Relaxed surfaces of ZrTi2Sc2N5 (R-3m)

Miller indices refer to the conventional cell with roughly a = 3.1 Å, c = 38.3 Å. A slab's termination, or an adsorbate's site, needn't be the most stable one. Unless it was free, the lattice is the bulk crystal's, which may come from another functional.

A (1 0 -1 10) slab (25 N, 10 Sc, 10 Ti and 5 Zr atoms), relaxed in r2SCAN:
50
Lattice="3.1177 0 0 0 15.5715 0 0 0 24.0008" pbc="T T F"
N 0 0.013 7.458
N 0 12.379 7.51
Sc 1.559 1.713 7.553
N 0 3.326 7.59
Zr 1.559 13.962 7.555
N 0 6.268 7.709
N 0 9.196 7.706
Sc 1.559 10.73 7.655
Ti 1.559 4.827 7.82
Ti 1.559 7.717 7.895
Zr 0 0.018 9.75
N 1.559 1.632 9.702
N 1.559 13.936 9.681
Sc 0 3.191 9.808
N 1.559 4.811 9.782
N 1.559 10.764 9.814
Sc 0 12.326 9.811
Ti 0 6.347 9.874
N 1.559 7.797 9.878
Ti 0 9.262 9.884
Zr 1.559 1.561 12
N 0 3.195 12.014
Sc 1.559 4.776 12.009
N 0 6.359 12.015
Ti 1.559 7.863 11.957
N 0 9.346 12
Ti 1.559 10.83 12.044
N 0 12.334 11.986
Sc 1.559 13.917 11.992
N 0 15.497 11.987
Ti 0 9.431 14.117
N 1.559 10.896 14.122
Ti 0 12.346 14.127
Sc 0 6.367 14.19
N 1.559 7.929 14.186
N 1.559 13.882 14.219
Sc 0 15.501 14.193
N 1.559 1.489 14.299
Zr 0 3.103 14.251
N 1.559 4.757 14.32
Ti 1.559 10.976 16.105
Ti 1.559 13.865 16.181
Sc 1.559 7.963 16.345
N 0 9.496 16.295
N 0 12.425 16.291
Sc 1.559 1.408 16.448
Zr 1.559 4.731 16.446
N 0 15.367 16.411
N 0 3.108 16.543
N 0 6.314 16.491

A (10-17) slab (50 N, 20 Sc, 20 Ti and 10 Zr atoms), relaxed in r2SCAN:
100
Lattice="6.2354 0 0 -1.5588 14.1831 0 0 0 27.0951" pbc="T T F"
Zr -0.003 0.499 7.26
N 1.433 1.821 7.594
N 4.798 1.823 7.591
Sc 3.115 3.275 7.929
Sc -0.001 3.438 7.986
N 1.58 4.91 8.267
N 4.653 4.911 8.27
Ti 3.116 6.294 8.723
Ti 0.002 6.354 8.745
N 1.557 7.749 8.852
N 4.678 7.752 8.854
Ti -0.003 9.147 9.262
Ti 3.12 9.128 9.255
N 1.558 10.612 9.283
N 4.676 10.596 9.31
N 4.677 13.784 9.267
Sc 0.019 12.128 9.428
Sc 3.097 12.122 9.43
N 1.557 13.731 9.639
Zr 1.598 1.168 9.745
Zr 4.632 1.166 9.742
N 3.115 2.81 10.031
N -0.002 2.826 10.085
Sc 1.568 4.362 10.413
Sc 4.666 4.362 10.417
N -0.001 5.972 10.67
N 3.118 5.966 10.664
Ti 1.557 7.468 11
Ti 4.677 7.465 10.997
N -0.003 8.901 11.23
N 3.12 8.9 11.227
Ti 1.557 10.35 11.455
Ti 4.679 10.365 11.452
N -0.01 11.837 11.596
N 3.126 11.836 11.598
Sc 1.558 13.392 11.827
Sc 4.675 13.422 11.811
N 1.548 0.794 12.02
N 4.686 0.793 12.025
Zr -0.003 2.39 12.288
Zr 3.119 2.381 12.268
N 1.553 3.99 12.601
N 4.68 3.99 12.585
Sc -0.001 5.576 12.847
Sc 3.119 5.575 12.849
N 1.56 7.141 13.114
N 4.675 7.137 13.103
Ti 0.007 8.624 13.285
Ti 3.111 8.62 13.285
N 1.561 10.088 13.549
N 4.674 10.091 13.546
Ti -0.007 11.556 13.81
Ti 3.125 11.559 13.81
N 1.56 13.042 13.992
N 4.675 13.039 13.981
Sc 1.56 0.42 14.248
Sc 4.675 0.421 14.246
N 0.006 2.007 14.494
N 3.114 2.007 14.51
Zr 1.561 3.607 14.808
Zr 4.675 3.616 14.827
N 0.011 5.203 15.076
N 3.108 5.204 15.07
Sc 1.561 6.757 15.284
Sc 4.677 6.787 15.268
N 0.01 8.343 15.499
N 3.109 8.344 15.497
Ti 1.556 9.814 15.643
Ti 4.679 9.83 15.64
N 0.003 11.279 15.866
N 3.115 11.28 15.868
Ti 1.558 12.715 16.098
Ti 4.679 12.711 16.095
N 1.56 0.025 16.425
N 4.676 0.03 16.431
Sc -0.009 1.635 16.682
Sc 3.128 1.634 16.678
N 1.561 3.171 17.01
N 4.679 3.186 17.064
Zr -0.039 4.829 17.35
Zr 3.162 4.831 17.353
N 4.678 6.449 17.456
Sc -0.019 8.052 17.667
Sc 3.138 8.058 17.665
N 1.559 6.396 17.828
N 1.559 9.584 17.785
N 4.677 9.568 17.813
Ti 0.003 11.032 17.833
Ti 3.116 11.052 17.84
N 1.558 12.428 18.242
N 4.678 12.43 18.243
Ti -0.002 13.826 18.35
Ti 3.12 13.886 18.372
N -0.021 1.086 18.828
N 3.142 1.085 18.825
Sc 1.56 2.559 19.109
Sc 4.679 2.721 19.166
N 0.126 4.176 19.501
N 2.997 4.174 19.504
Zr 1.562 5.497 19.836
